Relaxed structures from a DFT study of a 6-layer stack of WS2 in AbA BcB CaC AbA BcB CaC stacking; sites lettered from the bottom, anions in capitals

They can include metastable forms, forms that only their symmetry keeps from distorting, and reference structures, such as a clean host or a free molecule. Many lattices were held, and may come from another functional.

A free-standing sheet (12 S and 6 W atoms), relaxed in r2SCAN+rVV10:
18
Lattice="2.7482 -1.5867 0 2.7482 1.5867 0 0 0 49" pbc="T T F"
S 0 0 7.303
W 1.832 0 8.868
S 0 0 10.433
S 1.832 0 13.563
W 3.664 0 15.127
S 1.832 0 16.692
S 3.664 0 19.811
W 0 0 21.375
S 3.664 0 22.941
S 0 0 26.059
W 1.832 0 27.623
S 0 0 29.188
S 1.832 0 32.308
W 3.664 0 33.872
S 1.832 0 35.437
S 3.664 0 38.568
W 0 0 40.133
S 3.664 0 41.698

A free-standing sheet (12 S and 6 W atoms), relaxed in rev-vdW-DF2:
18
Lattice="2.7455 -1.5851 0 2.7455 1.5851 0 0 0 49" pbc="T T F"
S 0 0 7.397
W 1.83 0 8.976
S 0 0 10.555
S 1.83 0 13.607
W 3.661 0 15.185
S 1.83 0 16.765
S 3.661 0 19.816
W 0 0 21.395
S 3.661 0 22.975
S 0 0 26.025
W 1.83 0 27.604
S 0 0 29.184
S 1.83 0 32.235
W 3.661 0 33.814
S 1.83 0 35.394
S 3.661 0 38.445
W 0 0 40.024
S 3.661 0 41.603

A free-standing sheet (12 S and 6 W atoms), relaxed in optB86b-vdW:
18
Lattice="2.7439 -1.5842 0 2.7439 1.5842 0 0 0 49" pbc="T T F"
S 0 0 7.357
W 1.829 0 8.936
S 0 0 10.516
S 1.829 0 13.583
W 3.659 0 15.162
S 1.829 0 16.743
S 3.659 0 19.808
W 0 0 21.387
S 3.659 0 22.968
S 0 0 26.032
W 1.829 0 27.612
S 0 0 29.192
S 1.829 0 32.257
W 3.659 0 33.837
S 1.829 0 35.417
S 3.659 0 38.485
W 0 0 40.064
S 3.659 0 41.643

A free-standing sheet (12 S and 6 W atoms), relaxed in LDA:
18
Lattice="2.7114 -1.5654 0 2.7114 1.5654 0 0 0 49" pbc="T T F"
S 0 0 7.76
W 1.808 0 9.324
S 0 0 10.891
S 1.808 0 13.825
W 3.615 0 15.39
S 1.808 0 16.957
S 3.615 0 19.897
W 0 0 21.462
S 3.615 0 23.029
S 0 0 25.971
W 1.808 0 27.536
S 0 0 29.103
S 1.808 0 32.044
W 3.615 0 33.609
S 1.808 0 35.176
S 3.615 0 38.11
W 0 0 39.676
S 3.615 0 41.241
